Relaxed structures: R-3m NaLuS2(0001) on Pnma YF3(101)

4 cells of NaLuS2(0001) on 1 of YF3(101), with [1-100] along [010]; the film is strained by +2.1% and −0.3% in the plane and −0.5% along its normal. The learned potential PET-MAD placed the film on the substrate, for up to three pairs of terminations. DFT then relaxed up to 6 Å on each side of the interface, with the rest of the substrate held and the rest of the film rigid, and the same atoms of each slab alone.

The interface (72 F, 12 Lu, 12 Na, 24 S and 24 Y atoms), relaxed in r2SCAN+rVV10:
144
Lattice="6.835 0 0 0 7.7075 0 0 0 56" pbc="T T F"
F 1.708 5.775 7.337
F 1.711 2.042 7.877
F 3.787 0.319 8.1
F 6.468 0.318 8.099
Y 1.709 4.046 8.674
Y 1.708 7.634 8.77
F 3.89 3.416 8.892
F 6.363 3.417 8.892
Y 5.126 1.412 9.446
F 0.333 5.754 9.454
F 3.086 5.755 9.454
Y 5.126 4.994 10.069
F 0.44 1.247 10.287
F 2.978 1.247 10.288
F 5.129 7.212 10.678
F 1.71 3.67 10.863
F 5.128 2.976 11.233
F 1.708 7.031 11.562
F 3.86 5.313 11.9
F 6.392 5.312 11.901
Y 1.708 1.484 12.161
F 3.862 0.91 12.71
F 6.391 0.91 12.71
Y 1.708 5.082 12.676
F 0.431 3.228 13.076
F 2.986 3.228 13.076
Y 5.126 6.762 13.147
Y 5.126 2.603 13.596
F 0.431 6.507 13.92
F 2.986 6.507 13.92
F 5.126 4.795 14.314
F 1.709 1.163 14.465
F 5.126 0.525 14.924
F 1.709 4.601 15.076
F 3.849 2.889 15.47
F 6.404 2.889 15.47
Y 1.709 6.794 15.794
Y 1.709 2.634 16.243
F 3.849 6.168 16.314
F 6.404 6.168 16.314
F 0.431 0.785 16.662
F 2.986 0.785 16.662
Y 5.126 4.319 16.733
Y 5.126 0.159 17.182
F 0.431 4.064 17.506
F 2.986 4.064 17.506
F 5.126 2.352 17.901
F 1.709 6.427 18.052
F 5.126 5.79 18.511
F 1.709 2.158 18.662
F 3.849 0.446 19.057
F 6.404 0.446 19.057
Y 1.709 4.35 19.38
Y 1.709 0.191 19.829
F 3.849 3.725 19.901
F 6.404 3.725 19.901
F 0.431 6.049 20.248
F 2.986 6.049 20.248
Y 5.126 1.875 20.32
Y 5.126 5.423 20.769
F 0.431 1.62 21.092
F 2.986 1.62 21.092
F 5.126 7.616 21.487
F 1.709 3.984 21.638
F 5.126 3.346 22.097
F 1.709 7.422 22.248
F 3.849 5.71 22.643
F 6.404 5.71 22.643
Y 1.709 1.907 22.967
Y 1.71 5.449 23.403
F 3.846 1.284 23.528
F 6.403 1.291 23.542
F 0.444 3.602 23.822
F 2.971 3.6 23.829
Y 5.127 7.131 23.944
Y 5.118 3.011 24.36
F 0.45 6.89 24.651
F 2.989 6.868 24.684
F 5.137 5.171 25.082
F 1.736 1.496 25.29
F 5.088 0.709 25.809
F 1.704 4.997 25.843
F 3.848 3.218 26.201
F 6.423 3.165 26.168
Y 1.695 7.232 26.488
Y 1.707 3.054 26.994
F 6.523 6.462 27.093
F 3.624 6.479 27.274
F 0.467 1.09 27.626
Y 5.208 4.504 27.642
F 2.945 1.149 27.75
Y 5.183 0.37 28.13
F 0.429 4.179 28.3
F 3.061 4.133 28.392
F 5.122 2.485 28.544
F 5.173 6.107 29.107
Na 3.171 2.448 29.931
Na 3.043 5.924 29.884
S 4.352 0.406 31.157
S 0.917 2.334 31.339
S 4.34 4.236 31.44
S 0.909 6.179 31.354
Lu 2.03 0.402 32.77
Lu 5.522 2.325 32.775
Lu 2.043 4.247 32.845
Lu 5.514 6.173 32.76
S 6.621 0.393 34.241
S 3.235 2.291 34.247
S 3.238 6.212 34.236
S 6.618 4.253 34.272
Na 4.362 0.396 36.042
Na 0.945 2.323 36.042
Na 4.362 4.25 36.042
Na 0.945 6.177 36.042
S 2.076 0.396 37.829
S 5.494 2.323 37.829
S 2.076 4.25 37.829
S 5.494 6.177 37.829
Lu 6.642 0.396 39.294
Lu 3.224 2.323 39.294
Lu 6.642 4.25 39.294
Lu 3.224 6.177 39.294
S 4.369 0.395 40.758
S 0.952 2.322 40.758
S 4.369 4.249 40.758
S 0.952 6.176 40.758
Na 2.084 0.396 42.545
Na 5.501 2.323 42.545
Na 2.084 4.25 42.545
Na 5.501 6.177 42.545
S 6.664 0.395 44.316
S 3.208 2.323 44.32
S 6.664 4.249 44.316
S 3.208 6.176 44.32
Lu 4.4 0.394 45.762
Lu 0.934 2.319 45.814
Lu 4.4 4.248 45.762
Lu 0.934 6.173 45.814
S 5.518 2.322 47.243
S 5.518 6.176 47.243
S 2.116 0.395 47.289
S 2.116 4.248 47.289
Na 3.293 2.321 48.646
Na 3.293 6.175 48.646

The strained slab of R-3m NaLuS2(0001) alone (12 Lu, 12 Na and 24 S atoms), relaxed in r2SCAN+rVV10:
48
Lattice="6.835 0 0 0 7.7075 0 0 0 32" pbc="T T F"
Na 3.134 2.319 6.639
Na 3.134 6.173 6.639
S 4.317 0.392 8.008
S 4.317 4.246 8.008
S 0.908 2.319 8.053
S 0.908 6.173 8.053
Lu 2.026 0.392 9.519
Lu 5.499 2.319 9.467
Lu 2.026 4.246 9.52
Lu 5.499 6.173 9.467
S 6.599 0.392 10.956
S 3.224 2.319 10.953
S 6.599 4.246 10.956
S 3.224 6.173 10.953
Na 4.348 0.392 12.746
Na 0.93 2.319 12.746
Na 4.348 4.246 12.746
Na 0.93 6.173 12.746
S 2.062 0.392 14.533
S 5.479 2.319 14.533
S 2.062 4.246 14.533
S 5.479 6.173 14.533
Lu 6.627 0.392 15.998
Lu 3.21 2.319 15.998
Lu 6.627 4.246 15.998
Lu 3.21 6.173 15.998
S 4.355 0.391 17.462
S 0.937 2.318 17.462
S 4.355 4.245 17.462
S 0.937 6.172 17.462
Na 2.069 0.392 19.249
Na 5.487 2.319 19.249
Na 2.069 4.246 19.249
Na 5.487 6.173 19.249
S 6.649 0.391 21.019
S 3.193 2.319 21.024
S 6.649 4.245 21.019
S 3.193 6.173 21.024
Lu 4.386 0.39 22.466
Lu 0.919 2.315 22.518
Lu 4.386 4.244 22.466
Lu 0.919 6.169 22.518
S 5.503 2.318 23.947
S 5.503 6.172 23.947
S 2.102 0.391 23.993
S 2.102 4.244 23.993
Na 3.279 2.317 25.35
Na 3.279 6.171 25.35
